Relaxed structures: I41/a CaMoO4(001) on Fm-3m CaO(100)

2 cells of CaMoO4(001) on 5 of CaO(100), with [1-10] along [01-3]; the film is strained by +2.9% and +2.9% in the plane and −2.2% along its normal. The learned potential PET-MAD placed the film on the substrate, for up to three pairs of terminations. DFT then relaxed up to 6 Å on each side of the interface, with the rest of the substrate held and the rest of the film rigid, and the same atoms of each slab alone.

The interface (54 Ca, 14 Mo and 96 O atoms), relaxed in r2SCAN+rVV10:
164
Lattice="3.3892 6.7783 0 -6.7783 3.3892 0 0 0 51.2" pbc="T T F"
Ca -1.694 1.692 6.726
Ca -5.083 5.081 6.726
Ca -1.694 5.081 6.726
Ca 1.696 5.081 6.726
Ca -1.694 8.47 6.726
O -3.39 3.386 6.757
O -0.001 3.386 6.757
O -3.39 6.775 6.757
O -0.001 6.775 6.757
O 3.389 6.775 6.757
O -1.695 1.694 9.102
Ca -6.778 3.388 9.092
Ca -3.389 3.388 9.092
Ca 0.001 3.388 9.092
O -5.085 5.084 9.102
O -1.695 5.084 9.102
O 1.694 5.084 9.102
Ca -3.389 6.777 9.092
Ca 0.001 6.777 9.092
O -1.695 8.473 9.102
O 0 0 11.484
Ca -1.695 1.695 11.484
O -3.389 3.389 11.484
O 0 3.389 11.484
Ca -5.084 5.084 11.484
Ca -1.695 5.084 11.484
Ca 1.695 5.084 11.484
O -3.389 6.778 11.484
O 0 6.778 11.484
Ca -1.695 8.473 11.484
Ca 0 0 13.881
O -1.695 1.695 13.881
Ca -3.389 3.389 13.881
Ca 0 3.389 13.881
O -5.084 5.084 13.881
O -1.695 5.084 13.881
O 1.695 5.084 13.881
Ca -3.389 6.778 13.881
Ca 0 6.778 13.881
O -1.695 8.473 13.881
O 0 0 16.277
Ca -1.695 1.695 16.277
O -3.389 3.389 16.277
O 0 3.389 16.277
Ca -5.084 5.084 16.277
Ca -1.695 5.084 16.277
Ca 1.695 5.084 16.277
O -3.389 6.778 16.277
O 0 6.778 16.277
Ca -1.695 8.473 16.277
Ca 0 0 18.674
O -1.695 1.695 18.674
Ca -3.389 3.389 18.674
Ca 0 3.389 18.674
O -5.084 5.084 18.674
O -1.695 5.084 18.674
O 1.695 5.084 18.674
Ca -3.389 6.778 18.674
Ca 0 6.778 18.674
O -1.695 8.473 18.674
Ca -1.703 5.074 21.048
O -3.382 6.774 21.043
O -0.041 0.026 21.087
Ca -1.715 1.704 21.054
O -3.387 3.375 21.061
O -0.021 3.37 21.083
Ca -5.088 5.087 21.058
Ca 1.71 5.07 21.075
O 0.031 6.784 21.073
Ca -1.701 8.476 21.057
O -1.671 5.04 23.334
O -1.703 8.474 23.335
Ca 0.019 3.405 23.434
O 1.754 5.023 23.432
O -5.113 5.127 23.35
Ca -3.335 6.747 23.443
Ca -0.049 6.737 23.419
Ca -3.473 3.455 23.47
Ca -3.373 10.135 23.468
O -1.832 1.77 23.829
O -0.044 0.655 25.732
O 0.324 6.2 25.717
O -4.044 3.415 25.906
O -2.529 6.637 25.854
Ca -2.164 1.695 26.112
Mo -5.44 3.983 26.825
Mo -1.091 6.153 26.79
Ca -4.24 7.771 26.879
O -5.397 5.701 27.435
O -1.156 4.517 27.492
O -0.537 7.493 27.82
O -2.736 9.417 27.81
O -1.288 1.424 28.466
O -2.975 6.569 28.537
O -3.823 3.751 28.571
O 1.351 5.346 28.578
Ca -0.048 3.417 29.384
Mo -3.394 5.157 29.54
Mo 1.721 6.822 29.518
Ca -1.621 8.515 29.586
O -1.904 4.769 30.446
O -4.873 5.553 30.459
O 3.176 6.501 30.486
O 0.281 7.211 30.496
O -1.075 2.24 31.3
O -3.977 2.987 31.298
O 1.107 4.681 31.298
O -2.769 7.324 31.3
Mo -2.527 2.612 32.268
Ca -5.916 4.308 32.266
Ca -0.833 6.003 32.266
Mo -4.222 7.695 32.268
O -2.156 4.065 33.233
O -4.6 6.244 33.236
O 0.484 7.938 33.236
O -3.851 9.149 33.233
O -0.363 2.009 34.06
O -4.698 3.217 34.061
O 0.386 4.912 34.061
O -2.058 7.092 34.06
Mo 0.015 3.459 35.028
Ca -3.376 5.156 35.029
Ca 1.708 6.85 35.029
Mo -1.679 8.543 35.028
O 1.468 3.087 35.996
O -1.435 3.835 35.998
O -0.227 8.17 35.996
O -3.13 8.919 35.998
O -0.588 1.292 36.823
O -4.464 3.935 36.825
O 0.62 5.629 36.825
O -2.282 6.376 36.823
Ca -2.527 2.614 37.791
Mo -5.917 4.306 37.793
Mo -0.833 6.001 37.793
Ca -4.222 7.698 37.791
O -1.21 4.549 38.761
O -5.545 5.76 38.758
O -0.461 7.454 38.758
O -2.905 9.633 38.761
O -1.321 1.521 39.603
O -3.738 3.702 39.606
O 1.346 5.397 39.606
O -3.015 6.605 39.603
Ca 0.013 3.46 40.594
Mo -3.374 5.154 40.566
Mo 1.71 6.848 40.566
Ca -1.681 8.544 40.594
O -1.909 4.748 41.508
O -4.842 5.557 41.504
O 3.174 6.443 41.508
O 0.242 7.252 41.504
O -0.996 2.17 42.408
O -4.063 3.049 42.416
O 1.021 4.744 42.416
O -2.69 7.253 42.408
Ca -5.917 4.305 43.214
Ca -0.833 5.999 43.214
Mo -2.528 2.605 43.292
Mo -4.223 7.689 43.292
O -2.065 3.977 44.266
O -4.684 6.31 44.26
O 0.4 8.004 44.26
O -3.76 9.061 44.266

The strained slab of I41/a CaMoO4(001) alone (14 Ca, 14 Mo and 56 O atoms), relaxed in r2SCAN+rVV10:
84
Lattice="3.3892 6.7783 0 -6.7783 3.3892 0 0 0 32" pbc="T T F"
O -0.511 1.303 6.779
O -4.552 3.778 6.778
O 0.532 5.472 6.778
O -2.206 6.387 6.78
Ca -2.529 2.538 7.824
Mo -5.92 4.235 7.759
Mo -0.836 5.929 7.759
Ca -4.223 7.622 7.824
O -1.276 4.394 8.639
O -5.477 5.769 8.639
O -0.393 7.464 8.639
O -2.971 9.478 8.639
O -1.273 1.463 9.524
O -3.784 3.615 9.523
O 1.3 5.31 9.523
O -2.968 6.546 9.524
Ca 0.014 3.386 10.444
Ca -1.681 8.469 10.444
Mo -3.374 5.08 10.464
Mo 1.71 6.774 10.464
O -1.925 4.717 11.428
O -4.821 5.441 11.43
O 3.159 6.411 11.428
O 0.263 7.136 11.43
O -1.075 2.162 12.27
O -3.977 2.909 12.268
O 1.107 4.604 12.268
O -2.769 7.246 12.27
Mo -2.527 2.534 13.238
Ca -5.916 4.231 13.236
Ca -0.833 5.925 13.236
Mo -4.222 7.618 13.238
O -2.156 3.987 14.203
O -4.599 6.166 14.206
O 0.484 7.861 14.206
O -3.851 9.071 14.203
O -0.363 1.931 15.03
O -4.698 3.139 15.031
O 0.386 4.834 15.031
O -2.058 7.014 15.03
Mo 0.015 3.381 15.998
Ca -3.376 5.078 15.999
Ca 1.708 6.773 15.999
Mo -1.679 8.465 15.998
O 1.468 3.009 16.966
O -1.435 3.757 16.968
O -0.227 8.093 16.966
O -3.13 8.841 16.968
O -0.588 1.214 17.793
O -4.464 3.857 17.795
O 0.62 5.552 17.795
O -2.282 6.298 17.793
Ca -2.527 2.536 18.761
Mo -5.917 4.229 18.763
Mo -0.833 5.923 18.763
Ca -4.222 7.62 18.761
O -1.21 4.471 19.731
O -5.545 5.682 19.728
O -0.461 7.377 19.728
O -2.905 9.555 19.731
O -1.321 1.443 20.573
O -3.738 3.624 20.576
O 1.346 5.319 20.576
O -3.016 6.527 20.573
Mo -3.374 5.076 21.536
Mo 1.71 6.771 21.536
Ca 0.013 3.382 21.565
Ca -1.681 8.466 21.565
O -1.909 4.67 22.478
O -4.842 5.479 22.475
O 3.174 6.365 22.478
O 0.242 7.174 22.475
O -0.996 2.092 23.378
O -4.063 2.971 23.386
O 1.021 4.666 23.386
O -2.69 7.176 23.378
Ca -5.917 4.227 24.184
Ca -0.833 5.921 24.184
Mo -2.528 2.527 24.262
Mo -4.223 7.611 24.262
O -2.065 3.9 25.236
O -4.684 6.232 25.23
O 0.4 7.926 25.23
O -3.76 8.983 25.236
